Relaxed point defects in Ga2O3 (Pbcn)

Each is one defect in a periodic cell, named by the atoms that it adds and removes. Nearby atoms may have rearranged, and its site needn't be the most stable one. Unless it was free, the lattice is the bulk crystal's, which may come from another functional.

O in place of one Ga atom (Ga31O49, charge -3), loosely relaxed in r2SCAN:
80
Lattice="0 9.9924 0 0 0 -10.2197 -7.3506 4.9962 -5.1099" pbc="T T T"
O -7.332 9.759 -14.039
O -4.807 4.457 -13.293
O -4.821 9.459 -13.311
O -6.222 11.948 -13.266
O -6.212 7.015 -13.141
Ga -4.545 6.283 -12.683
Ga -6.507 8.766 -12.583
Ga -4.51 11.26 -12.634
Ga -6.522 13.759 -12.605
O -3.693 2.754 -11.509
O -3.678 7.751 -11.478
O -7.303 10.251 -11.465
O -4.802 5.546 -10.759
O -6.211 8.07 -10.671
O -4.805 10.542 -10.735
O -6.21 13.045 -10.717
Ga -0.741 3.65 -10.346
Ga -2.864 6.255 -10.33
Ga -0.83 8.766 -10.3
Ga -2.84 11.268 -10.342
Ga -4.48 3.757 -10.071
Ga -6.492 6.247 -10.074
Ga -4.494 8.736 -10.032
Ga -6.486 11.244 -10.036
O -2.524 4.457 -9.723
O -1.164 6.965 -9.661
O -2.603 9.444 -9.676
O -1.316 2.06 -9.556
O -3.722 7.237 -8.892
O -7.31 9.791 -8.914
O -3.761 12.263 -8.948
O -7.332 14.765 -8.896
O -0.107 9.634 -8.832
O -4.739 4.484 -8.24
O -6.28 7.009 -8.24
O -4.801 9.479 -8.18
O -6.216 11.956 -8.156
Ga -0.681 1.247 -7.946
Ga -2.789 3.744 -7.829
Ga -0.802 6.236 -7.809
Ga -2.82 8.73 -7.782
Ga -6.504 8.793 -7.484
Ga -4.481 11.256 -7.5
Ga -6.425 13.744 -7.519
Ga -4.668 6.266 -7.387
O -2.411 5.524 -7.175
O -1.108 3.045 -7.085
O -1.148 7.997 -7.051
O -2.526 10.543 -7.144
O -3.675 2.743 -6.399
O -3.68 7.753 -6.378
O -0.001 0.245 -6.347
O -6.436 5.266 -6.327
O -4.398 5.454 -5.675
O -6.243 8.136 -5.712
O -4.789 10.522 -5.625
O -6.238 12.961 -5.583
Ga -2.762 6.233 -5.289
Ga -2.85 11.253 -5.286
Ga -0.799 3.763 -5.234
Ga -0.831 8.788 -5.229
Ga -4.559 3.769 -4.968
Ga -4.607 8.645 -4.951
Ga -6.51 11.189 -4.953
O -1.148 1.948 -4.596
O -1.102 6.973 -4.553
O -2.516 9.477 -4.565
O -2.417 4.445 -4.5
O -3.699 12.273 -3.858
O -3.635 7.286 -3.827
Ga -0.902 1.305 -2.766
Ga -2.851 3.771 -2.703
Ga -0.856 6.255 -2.679
Ga -2.844 8.741 -2.699
O -2.667 10.561 -2.064
O -1.168 3.073 -2.045
O -2.574 5.575 -2.02
O -1.113 8.062 -2.011
O -0.044 5.283 -1.262
O -0.546 0.405 -1.165

O in place of one Ga atom (Ga31O49, charge -5), loosely relaxed in r2SCAN:
80
Lattice="0 9.9924 0 0 0 -10.2197 -7.3506 4.9962 -5.1099" pbc="T T T"
O -6.288 5.294 -13.987
O -7.332 9.816 -14.035
O -4.757 9.563 -13.353
O -6.23 12.017 -13.304
O -4.465 4.299 -13.232
O -6.219 7.361 -13.06
Ga -4.781 6.196 -13.001
Ga -6.489 13.864 -12.772
Ga -4.455 11.336 -12.669
Ga -6.423 9.023 -12.51
O -3.747 7.733 -11.571
O -3.623 2.712 -11.494
O -4.836 5.529 -10.813
O -4.91 10.561 -10.837
O -6.211 13.048 -10.785
O -6.237 8.095 -10.602
Ga -2.89 6.258 -10.491
Ga -0.843 8.854 -10.376
Ga -2.858 11.306 -10.383
Ga -0.714 3.682 -10.335
Ga -4.508 3.761 -10.105
Ga -6.52 6.243 -10.108
Ga -4.495 8.751 -10.09
Ga -6.534 11.261 -10.04
O -2.732 9.513 -9.901
O -2.536 4.437 -9.756
O -1.165 6.935 -9.752
O -1.24 1.98 -9.678
O -3.657 7.262 -8.989
O -3.754 12.261 -8.964
O -7.325 14.738 -8.969
O -7.339 9.762 -8.927
O -0.896 9.194 -8.535
O -4.821 4.472 -8.251
O -4.839 9.497 -8.26
O -6.221 6.937 -8.198
O -6.216 11.989 -8.151
Ga -0.46 1.255 -8.109
Ga -0.872 6.265 -7.885
Ga -2.817 3.691 -7.838
Ga -2.678 8.765 -7.837
Ga -4.52 6.273 -7.523
Ga -6.469 8.772 -7.514
Ga -4.49 11.238 -7.498
Ga -6.504 13.793 -7.483
O -2.504 5.499 -7.276
O -1.175 3.024 -7.116
O -2.652 10.549 -7.115
O -1.352 7.71 -6.759
O -3.775 7.812 -6.492
O -0.045 0.255 -6.411
O -3.727 2.766 -6.404
O -7.346 5.156 -6.398
O -0.04 5.29 -6.371
O -7.347 10.28 -6.391
O -4.519 5.51 -5.785
O -6.256 8.154 -5.702
O -4.835 10.553 -5.628
O -6.234 13.057 -5.582
Ga -2.757 6.304 -5.407
Ga -0.82 3.728 -5.282
Ga -0.81 8.753 -5.256
Ga -2.804 11.239 -5.309
Ga -4.526 3.846 -4.969
Ga -4.601 8.691 -5.011
Ga -6.533 11.257 -4.984
O -1.103 1.936 -4.57
O -2.433 4.473 -4.615
O -2.523 9.433 -4.599
O -1.089 6.951 -4.466
O -3.687 7.267 -3.923
O -3.617 12.224 -3.893
Ga -2.7 3.755 -2.735
Ga -0.829 6.254 -2.674
Ga -2.867 8.727 -2.721
Ga -0.772 1.204 -2.642
O -2.53 10.553 -2.088
O -1.089 3.02 -2.037
O -2.469 5.55 -2.044
O -1.175 8.036 -2.026

O in place of one Ga atom (Ga31O49, charge +2, atomic moments summing to 2.6 μB), loosely relaxed in r2SCAN:
80
Lattice="0 9.9924 0 0 0 -10.2197 -7.3506 4.9962 -5.1099" pbc="T T T"
O -7.348 9.752 -14.046
O -4.84 4.468 -13.335
O -4.783 9.46 -13.295
O -6.22 11.955 -13.294
O -6.264 6.992 -13.081
Ga -4.521 6.263 -12.649
Ga -6.513 8.821 -12.595
Ga -4.515 11.261 -12.638
Ga -6.451 13.728 -12.543
O -3.687 2.737 -11.514
O -7.35 5.224 -11.46
O -3.652 7.732 -11.528
O -4.798 5.54 -10.762
O -4.792 10.53 -10.77
O -6.208 8.057 -10.719
O -6.216 13.034 -10.706
Ga -2.84 6.242 -10.397
Ga -2.867 11.232 -10.395
Ga -0.842 3.725 -10.344
Ga -0.865 8.689 -10.34
Ga -4.487 3.747 -10.084
Ga -6.502 6.249 -10.076
Ga -4.478 8.731 -10.098
Ga -6.494 11.219 -10.074
O -2.551 4.456 -9.688
O -1.135 6.918 -9.69
O -2.546 9.447 -9.699
O -1.258 1.981 -9.613
O -3.656 7.272 -8.979
O -3.678 12.242 -8.944
O -7.345 14.779 -8.869
O -0.163 9.604 -8.787
O -4.797 4.454 -8.222
O -6.226 6.97 -8.18
O -4.797 9.455 -8.21
O -6.195 11.91 -8.194
Ga -0.801 1.261 -7.819
Ga -2.844 3.732 -7.807
Ga -0.856 6.226 -7.83
Ga -2.866 8.746 -7.806
Ga -4.49 6.281 -7.622
Ga -6.516 8.787 -7.57
Ga -6.462 13.681 -7.552
Ga -4.486 11.231 -7.498
O -1.155 3.063 -7.121
O -2.591 5.549 -7.121
O -1.167 8.027 -7.128
O -2.542 10.533 -7.127
O -3.7 2.737 -6.384
O -0.026 5.262 -6.381
O -3.722 7.693 -6.39
O -7.347 10.231 -6.382
O -7.27 5.274 -6.292
O -5.012 5.445 -5.797
O -6.247 8.212 -5.661
O -4.798 10.527 -5.624
O -6.246 13.039 -5.627
O -6.3 5.888 -5.406
Ga -0.897 3.778 -5.278
Ga -2.741 6.328 -5.269
Ga -2.823 11.243 -5.265
Ga -0.812 8.798 -5.22
Ga -6.511 11.212 -4.952
Ga -4.529 3.656 -4.913
Ga -4.502 8.72 -4.941
O -1.128 1.978 -4.597
O -2.627 4.504 -4.619
O -1.101 6.995 -4.556
O -2.535 9.441 -4.574
O -0.036 4.764 -3.857
O -3.714 7.225 -3.875
O -3.647 12.244 -3.821
Ga -0.834 1.303 -2.745
Ga -2.834 3.745 -2.696
Ga -0.834 6.237 -2.694
Ga -2.823 8.746 -2.705
O -1.126 3.052 -2.019
O -2.541 5.542 -2.049
O -1.082 8.07 -2.011
O -2.454 10.527 -2.009

O in place of one Ga atom (Ga31O49, charge +4, atomic moments summing to 0.9 μB), loosely relaxed in r2SCAN:
80
Lattice="0 9.9924 0 0 0 -10.2197 -7.3506 4.9962 -5.1099" pbc="T T T"
O -7.315 9.682 -14.145
O -4.845 4.499 -13.353
O -4.778 9.457 -13.307
O -6.229 11.95 -13.313
O -6.235 7.002 -12.986
Ga -4.533 11.265 -12.665
Ga -4.433 6.251 -12.628
Ga -6.51 8.883 -12.623
Ga -6.407 13.74 -12.542
O -3.692 2.76 -11.52
O -3.628 7.726 -11.531
O -4.789 5.556 -10.762
O -6.21 8.04 -10.775
O -4.819 10.537 -10.797
O -6.205 13.065 -10.726
Ga -0.969 3.79 -10.395
Ga -2.841 6.272 -10.389
Ga -2.93 11.195 -10.446
Ga -0.855 8.705 -10.331
Ga -4.473 3.777 -10.082
Ga -6.496 6.262 -10.066
Ga -4.481 8.732 -10.127
Ga -6.513 11.252 -10.111
O -2.58 4.494 -9.668
O -1.109 6.89 -9.735
O -2.571 9.443 -9.722
O -1.358 2 -9.585
O -3.662 7.292 -8.988
O -3.611 12.253 -8.944
O -7.316 14.807 -8.87
O -0.214 9.577 -8.722
O -4.788 4.474 -8.174
O -4.815 9.476 -8.245
O -6.181 11.931 -8.206
O -6.223 7.011 -8.14
Ga -0.849 6.269 -7.879
Ga -2.867 3.775 -7.769
Ga -2.89 8.778 -7.84
Ga -0.877 1.24 -7.747
Ga -6.547 8.829 -7.704
Ga -4.477 6.323 -7.622
Ga -4.489 11.242 -7.494
Ga -6.472 13.707 -7.522
O -1.166 8.085 -7.205
O -1.173 3.066 -7.133
O -2.584 5.6 -7.127
O -2.573 10.543 -7.101
O -3.718 2.743 -6.379
O -0.03 5.277 -6.444
O -3.702 7.765 -6.395
O -7.268 10.115 -6.426
O -0.01 0.257 -6.329
O -4.99 5.624 -5.735
O -4.803 10.491 -5.629
O -6.238 13.056 -5.616
O -6.203 7.532 -5.396
Ga -0.938 3.791 -5.324
Ga -2.716 6.342 -5.281
Ga -2.811 11.286 -5.257
O -6.144 6.209 -5.214
Ga -0.785 8.835 -5.214
Ga -6.495 11.19 -4.981
Ga -4.542 3.653 -4.895
Ga -4.316 8.787 -4.904
O -1.126 2.009 -4.573
O -2.653 4.513 -4.637
O -1.083 7.032 -4.599
O -2.504 9.477 -4.545
O -0.075 4.8 -3.927
O -3.683 7.226 -3.872
O -3.655 12.259 -3.824
Ga -0.85 1.285 -2.728
Ga -2.827 3.737 -2.71
Ga -0.808 6.238 -2.703
Ga -2.782 8.75 -2.669
O -1.111 3.043 -1.992
O -2.501 5.524 -2.039
O -1.072 8.047 -2.014
O -2.517 10.545 -2.037
O -0.13 0.232 -1.216

O in place of one Ga atom (Ga31O49, charge -2, atomic moments summing to 0.9 μB), loosely relaxed in r2SCAN:
80
Lattice="0 9.9924 0 0 0 -10.2197 -7.3506 4.9962 -5.1099" pbc="T T T"
O -7.344 9.771 -14.022
O -4.817 4.45 -13.316
O -4.789 9.476 -13.293
O -6.214 11.951 -13.301
O -6.222 7.015 -13.132
Ga -4.565 6.269 -12.681
Ga -6.498 8.771 -12.585
Ga -4.502 11.27 -12.633
Ga -6.521 13.743 -12.601
O -3.691 2.743 -11.508
O -3.681 7.736 -11.492
O -7.317 10.239 -11.472
O -4.806 5.529 -10.752
O -4.794 10.537 -10.751
O -6.214 8.063 -10.658
O -6.217 13.018 -10.726
Ga -2.858 6.239 -10.364
Ga -0.741 3.674 -10.332
Ga -0.846 8.736 -10.278
Ga -2.862 11.264 -10.344
Ga -4.503 3.744 -10.063
Ga -6.503 6.235 -10.084
Ga -4.492 8.728 -10.046
Ga -6.498 11.219 -10.045
O -1.268 1.993 -9.65
O -2.542 4.444 -9.704
O -1.158 6.95 -9.665
O -2.594 9.44 -9.692
O -3.696 7.235 -8.922
O -7.337 9.76 -8.917
O -3.74 12.267 -8.939
O -0.146 9.603 -8.809
O -4.836 4.46 -8.207
O -6.261 6.946 -8.194
O -4.801 9.464 -8.196
O -6.218 11.925 -8.185
Ga -0.668 1.243 -7.965
Ga -2.8 3.727 -7.82
Ga -0.824 6.219 -7.808
Ga -2.812 8.733 -7.788
Ga -4.564 6.259 -7.476
Ga -6.498 8.786 -7.486
Ga -4.481 11.243 -7.501
Ga -6.5 13.687 -7.547
O -2.472 5.52 -7.174
O -2.531 10.537 -7.152
O -1.118 3.037 -7.114
O -1.163 7.97 -7.054
O -0.009 0.227 -6.353
O -3.662 2.743 -6.395
O -3.695 7.737 -6.392
O -4.529 5.42 -5.75
O -6.57 6.052 -5.698
O -6.22 8.307 -5.675
O -4.786 10.577 -5.631
O -6.231 13.044 -5.646
Ga -0.815 3.757 -5.25
Ga -2.834 6.231 -5.281
Ga -0.85 8.763 -5.252
Ga -2.825 11.257 -5.301
Ga -4.528 3.737 -4.961
Ga -4.552 8.709 -4.962
Ga -6.519 11.216 -4.975
O -1.131 1.949 -4.593
O -1.134 6.953 -4.556
O -2.546 9.464 -4.58
O -2.476 4.443 -4.536
O -3.675 7.268 -3.842
O -0.015 9.74 -3.802
O -3.663 12.255 -3.841
Ga -0.859 1.279 -2.757
Ga -2.838 3.748 -2.7
Ga -0.879 6.241 -2.703
Ga -2.852 8.735 -2.701
O -1.135 3.04 -2.029
O -2.586 5.55 -2.036
O -1.134 8.058 -2.01
O -2.527 10.54 -2.025
O -0.087 0.18 -1.262
O -0.074 5.324 -1.271

O in place of one Ga atom (Ga31O49, charge -4, atomic moments summing to 0.9 μB), loosely relaxed in r2SCAN:
80
Lattice="0 9.9924 0 0 0 -10.2197 -7.3506 4.9962 -5.1099" pbc="T T T"
O -7.063 5.031 -14.175
O -7.326 9.789 -14.05
O -4.712 4.496 -13.337
O -4.78 9.509 -13.342
O -6.2 11.983 -13.302
O -6.158 7.11 -13.132
Ga -4.502 6.332 -12.745
Ga -4.484 11.3 -12.679
Ga -6.429 13.855 -12.701
Ga -6.48 8.847 -12.587
O -3.697 2.775 -11.551
O -3.678 7.762 -11.557
O -7.341 10.267 -11.492
O -4.81 5.56 -10.799
O -4.825 10.572 -10.803
O -6.225 13.047 -10.792
O -6.189 8.093 -10.687
Ga -0.728 3.692 -10.379
Ga -2.829 6.262 -10.414
Ga -2.85 11.316 -10.407
Ga -0.748 8.895 -10.296
Ga -4.52 3.774 -10.099
Ga -6.514 6.262 -10.122
Ga -4.451 8.774 -10.094
Ga -6.522 11.248 -10.034
O -2.541 4.446 -9.786
O -1.115 6.87 -9.846
O -2.581 9.531 -9.814
O -1.294 2.057 -9.652
O -3.643 7.28 -8.985
O -3.751 12.285 -8.992
O -7.314 14.771 -9.006
O -7.295 9.739 -8.929
O -4.824 4.481 -8.258
O -0.877 8.591 -8.253
O -4.782 9.533 -8.272
O -6.211 6.978 -8.244
O -6.182 11.991 -8.148
Ga -0.642 1.327 -7.985
Ga -2.781 3.71 -7.904
Ga -0.841 6.313 -7.861
Ga -2.768 8.755 -7.793
Ga -4.541 6.269 -7.513
Ga -6.427 8.774 -7.508
Ga -4.475 11.282 -7.522
Ga -6.527 13.802 -7.508
O -2.511 5.479 -7.316
O -2.517 10.581 -7.18
O -1.097 3.057 -7.135
O -7.337 5.189 -6.47
O -1.537 7.555 -6.515
O -3.89 7.859 -6.522
O -0.008 0.232 -6.435
O -3.641 2.764 -6.437
O -7.327 10.263 -6.416
O -4.538 5.553 -5.753
O -6.28 8.145 -5.702
O -4.786 10.565 -5.648
O -6.182 13.052 -5.61
Ga -2.728 6.344 -5.408
Ga -0.796 3.779 -5.259
Ga -2.804 11.267 -5.306
Ga -0.809 8.737 -5.223
Ga -4.475 3.853 -5.049
Ga -4.635 8.678 -4.986
Ga -6.514 11.252 -4.99
O -1.103 1.97 -4.606
O -2.452 4.499 -4.612
O -2.511 9.492 -4.603
O -1.017 6.943 -4.371
O -3.611 7.318 -3.921
O -3.656 12.303 -3.895
Ga -2.806 3.77 -2.755
Ga -0.761 1.26 -2.66
Ga -2.796 8.77 -2.745
Ga -0.825 6.26 -2.64
O -1.146 3.056 -2.068
O -2.552 5.565 -2.061
O -2.556 10.592 -2.09
O -1.136 8.064 -2.016

Ga in place of one O atom (Ga33O47, charge +1), loosely relaxed in r2SCAN:
80
Lattice="0 9.9924 0 0 0 -10.2197 -7.3506 4.9962 -5.1099" pbc="T T T"
O -7.295 14.898 -14.058
O -4.734 4.281 -13.368
O -4.748 9.524 -13.389
O -6.247 11.974 -13.317
Ga -6.571 9.058 -12.873
Ga -4.194 6.064 -12.827
Ga -4.52 11.281 -12.654
Ga -6.474 13.809 -12.649
Ga -6.099 6.968 -12.341
O -7.237 5.471 -11.61
O -3.667 2.709 -11.509
O -3.55 7.79 -11.43
O -4.83 10.507 -10.783
O -6.239 13.065 -10.789
O -6.183 7.886 -10.566
O -4.755 5.462 -10.537
Ga -0.89 3.78 -10.409
Ga -0.875 8.778 -10.39
Ga -2.881 11.249 -10.406
Ga -2.898 6.262 -10.33
Ga -4.499 3.685 -10.056
Ga -4.499 8.726 -10.075
Ga -6.522 11.214 -10.119
Ga -6.417 6.126 -9.852
O -1.152 1.975 -9.732
O -2.556 4.444 -9.679
O -1.184 7.027 -9.712
O -2.511 9.517 -9.635
O -0.114 4.929 -9.069
O -7.348 9.72 -9.002
O -3.69 7.277 -8.903
O -3.693 12.224 -8.947
O -4.825 9.448 -8.207
O -6.23 11.933 -8.236
O -4.823 4.434 -8.111
O -6.229 6.914 -8.052
Ga -1.126 1.26 -7.922
Ga -2.925 3.763 -7.791
Ga -0.877 6.351 -7.85
Ga -2.893 8.724 -7.817
Ga -4.495 6.253 -7.481
Ga -6.523 8.755 -7.544
Ga -4.559 11.243 -7.518
Ga -6.529 13.708 -7.518
O -2.548 5.584 -7.156
O -1.33 3.011 -7.111
O -1.113 8.152 -7.147
O -2.615 10.5 -7.111
O -0.015 5.229 -6.459
O -3.758 2.701 -6.389
O -3.68 7.738 -6.387
O -7.342 10.209 -6.444
O -4.841 10.519 -5.667
O -4.807 5.535 -5.616
O -6.267 13.054 -5.635
O -6.233 8.021 -5.515
Ga -0.821 3.696 -5.311
Ga -2.783 6.24 -5.308
Ga -0.842 8.716 -5.262
Ga -2.827 11.251 -5.27
Ga -6.547 6.201 -5.108
Ga -4.519 3.706 -4.987
Ga -4.474 8.747 -4.984
Ga -6.527 11.265 -5.027
O -1.127 1.931 -4.552
O -2.535 4.434 -4.622
O -1.078 6.915 -4.644
O -2.509 9.46 -4.612
O -3.534 7.287 -3.892
O -0.001 9.715 -3.859
O -3.641 12.189 -3.851
Ga -2.794 3.626 -2.77
Ga -0.809 6.212 -2.755
Ga -0.89 1.218 -2.717
Ga -2.816 8.727 -2.704
O -1.098 8.006 -2.083
O -1.115 3.019 -2.029
O -2.503 5.459 -2.048
O -2.546 10.514 -2.02
O -0.053 0.197 -1.316

Ga in place of one O atom (Ga33O47, charge +3), loosely relaxed in r2SCAN:
80
Lattice="0 9.9924 0 0 0 -10.2197 -7.3506 4.9962 -5.1099" pbc="T T T"
Ga -7.326 8.64 -14.104
O -4.727 9.529 -13.356
O -4.83 4.481 -13.33
O -6.243 11.891 -13.326
O -6.258 7.14 -13.182
Ga -4.556 6.265 -12.626
Ga -4.453 11.323 -12.642
Ga -6.525 13.752 -12.644
Ga -5.956 8.93 -12.117
O -3.584 2.815 -11.493
O -7.293 5.218 -11.475
O -3.744 7.791 -11.495
O -7.338 10.184 -11.533
Ga -1.473 3.932 -10.923
O -4.794 5.564 -10.755
O -4.869 10.458 -10.828
O -6.192 13.001 -10.778
O -6.179 8.043 -10.524
Ga -0.827 8.755 -10.351
Ga -2.795 11.26 -10.365
Ga -2.9 6.335 -10.344
Ga -4.558 3.742 -10.064
Ga -6.541 11.241 -10.055
Ga -6.494 6.208 -10.02
Ga -4.428 8.756 -9.91
O -1.093 2.171 -9.835
O -1.106 6.895 -9.665
O -2.522 9.478 -9.669
O -2.62 4.545 -9.623
O -3.695 12.23 -8.99
O -3.639 7.288 -8.894
O -7.35 9.781 -8.945
O -0.003 9.882 -8.944
O -4.819 4.457 -8.191
O -6.236 11.956 -8.17
O -6.215 6.934 -8.121
O -4.797 9.467 -8.144
Ga -2.905 3.743 -7.792
Ga -0.862 6.271 -7.775
Ga -2.802 8.75 -7.75
Ga -0.822 1.22 -7.697
Ga -4.494 6.257 -7.5
Ga -6.502 8.742 -7.509
Ga -4.523 11.268 -7.524
Ga -6.526 13.755 -7.518
O -1.196 3.034 -7.221
O -2.539 5.54 -7.128
O -1.085 8.066 -7.149
O -2.538 10.539 -7.126
O -3.72 2.726 -6.41
O -3.625 7.725 -6.367
O -4.809 5.537 -5.652
O -6.14 8.022 -5.55
O -4.815 10.532 -5.649
O -6.267 13.054 -5.625
Ga -0.853 3.746 -5.266
Ga -2.824 6.274 -5.254
Ga -0.826 8.761 -5.258
Ga -2.854 11.253 -5.278
Ga -6.517 6.203 -5.073
Ga -4.555 3.748 -5.034
Ga -4.43 8.74 -4.981
Ga -6.493 11.257 -4.996
O -1.135 1.936 -4.661
O -2.557 4.469 -4.641
O -1.114 6.964 -4.602
O -2.533 9.455 -4.579
O -3.719 12.275 -3.881
O -3.651 7.229 -3.783
O -0.001 9.744 -3.833
Ga -2.932 3.754 -2.892
Ga -0.856 1.207 -2.756
Ga -0.807 6.241 -2.719
Ga -2.796 8.732 -2.702
O -1.171 3.043 -2.279
O -1.153 8.003 -1.997
O -2.558 10.56 -2.016
O -2.477 5.443 -1.945
O -0.054 0.221 -1.3
O -0.025 5.168 -1.234

Ga in place of one O atom (Ga33O47, charge +5), loosely relaxed in r2SCAN:
80
Lattice="0 9.9924 0 0 0 -10.2197 -7.3506 4.9962 -5.1099" pbc="T T T"
O -5.514 9.577 -13.665
O -6.307 11.951 -13.352
O -4.805 4.494 -13.303
O -6.254 7.063 -13.117
Ga -4.626 11.184 -12.755
Ga -6.501 13.771 -12.65
Ga -4.482 6.251 -12.593
Ga -5.848 8.745 -12.039
O -4.013 8.035 -11.684
O -7.336 10.132 -11.58
O -7.226 5.206 -11.437
O -3.349 3.032 -11.322
Ga -1.517 3.749 -10.968
O -4.862 10.529 -10.889
O -6.179 12.972 -10.814
O -4.652 5.554 -10.673
O -6.208 8.036 -10.4
Ga -2.868 11.246 -10.404
Ga -0.848 8.771 -10.345
Ga -2.722 6.181 -10.234
Ga -6.57 11.229 -10.091
Ga -4.643 3.687 -10.038
Ga -6.431 6.191 -9.974
O -1.098 2.07 -9.892
Ga -4.386 8.748 -9.904
O -2.546 9.487 -9.696
O -1.04 6.949 -9.638
O -1.855 4.575 -9.341
Ga 0 3.4 -8.952
O -3.67 12.274 -8.985
O -3.574 7.264 -8.947
O -7.349 9.825 -8.941
O 0 9.857 -8.944
O -4.746 4.47 -8.227
O -4.785 9.476 -8.174
O -6.228 11.982 -8.176
O -6.191 6.927 -8.079
Ga -2.851 3.749 -7.773
Ga -0.797 1.151 -7.658
Ga -0.881 6.343 -7.705
Ga -2.822 8.776 -7.745
Ga -4.472 6.275 -7.503
Ga -6.506 8.754 -7.538
Ga -4.507 11.295 -7.546
Ga -6.498 13.774 -7.518
O -1.101 3.033 -7.323
O -2.549 5.574 -7.08
O -1.114 8.121 -7.117
O -2.519 10.548 -7.117
O -3.664 2.752 -6.393
O -3.684 7.748 -6.387
O -4.829 5.55 -5.664
O -4.798 10.568 -5.702
O -6.236 13.112 -5.659
O -6.244 8.024 -5.463
Ga -0.852 8.777 -5.259
Ga -2.878 11.27 -5.276
Ga -0.843 3.759 -5.233
Ga -2.842 6.298 -5.233
Ga -6.549 6.143 -5.118
Ga -6.463 11.333 -5.065
Ga -4.53 3.777 -5.036
Ga -4.499 8.745 -5.005
O -1.161 1.931 -4.701
O -2.565 4.48 -4.606
O -1.124 6.985 -4.6
O -2.607 9.465 -4.551
O -3.681 7.276 -3.794
O -0.001 9.734 -3.834
O -3.779 12.259 -3.835
Ga -2.967 3.75 -2.879
Ga -0.92 1.193 -2.802
Ga -0.779 6.231 -2.681
Ga -2.709 8.682 -2.74
O -1.147 3.038 -2.383
O -2.699 10.548 -2.106
O -1.175 7.973 -1.959
O -2.485 5.528 -1.883
O -0.123 0.206 -1.34
O -0.014 5.132 -1.191

Ga in place of one O atom (Ga33O47, charge -1), loosely relaxed in r2SCAN:
80
Lattice="0 9.9924 0 0 0 -10.2197 -7.3506 4.9962 -5.1099" pbc="T T T"
O -4.693 9.565 -13.364
O -4.746 4.283 -13.331
O -6.237 11.956 -13.283
Ga -6.16 6.896 -13.058
Ga -4.502 11.32 -12.653
Ga -6.5 13.79 -12.654
Ga -4.218 6.169 -12.551
Ga -6.448 9.02 -12.616
O -7.215 5.423 -11.651
O -3.69 2.731 -11.496
O -3.513 7.772 -11.392
O -4.848 10.525 -10.787
O -6.242 13.055 -10.756
O -4.721 5.488 -10.572
O -6.215 8.055 -10.445
Ga -0.932 8.735 -10.391
Ga -2.935 11.246 -10.404
Ga -0.822 3.745 -10.336
Ga -2.851 6.232 -10.249
Ga -6.528 11.232 -10.054
Ga -4.519 3.696 -10.029
Ga -6.453 6.229 -10.041
Ga -4.499 8.725 -10.04
O -1.292 1.952 -9.788
O -1.175 6.971 -9.674
O -2.531 4.427 -9.641
O -2.619 9.484 -9.65
O -0.032 4.863 -8.956
O -7.311 14.743 -8.983
O -3.683 7.261 -8.866
O -0.179 9.588 -8.915
O -3.743 12.221 -8.929
O -4.834 9.461 -8.169
O -6.241 11.952 -8.195
O -4.808 4.427 -8.135
O -6.232 6.907 -8.091
Ga -1.101 1.241 -7.975
Ga -2.9 3.749 -7.767
Ga -0.864 6.286 -7.808
Ga -2.868 8.711 -7.781
Ga -4.526 6.244 -7.476
Ga -6.527 8.749 -7.518
Ga -4.567 11.246 -7.485
Ga -6.521 13.741 -7.497
O -1.324 3.004 -7.066
O -2.54 5.566 -7.128
O -1.156 8.058 -7.057
O -2.6 10.501 -7.118
O -3.751 2.701 -6.37
O -0.02 5.255 -6.379
O -3.701 7.736 -6.365
O -4.746 5.49 -5.673
O -6.246 8.075 -5.636
O -4.825 10.531 -5.636
O -6.245 13.018 -5.631
Ga -0.811 3.712 -5.263
Ga -2.825 6.245 -5.26
Ga -2.803 11.259 -5.274
Ga -0.83 8.72 -5.231
Ga -4.525 3.704 -4.952
Ga -6.504 6.151 -5.003
Ga -4.507 8.748 -4.971
Ga -6.529 11.243 -4.966
O -1.112 1.929 -4.559
O -2.523 4.442 -4.585
O -1.1 6.933 -4.579
O -2.49 9.479 -4.61
O -3.553 7.321 -3.855
O -0.03 4.774 -3.81
O -3.618 12.204 -3.847
Ga -0.823 1.238 -2.701
Ga -2.808 3.67 -2.739
Ga -0.821 6.227 -2.699
Ga -2.836 8.76 -2.706
O -1.104 8.039 -2.055
O -1.124 3.037 -2.034
O -2.504 5.476 -1.994
O -2.512 10.532 -2.013
O -0.009 0.203 -1.28
O -0.016 5.251 -1.268
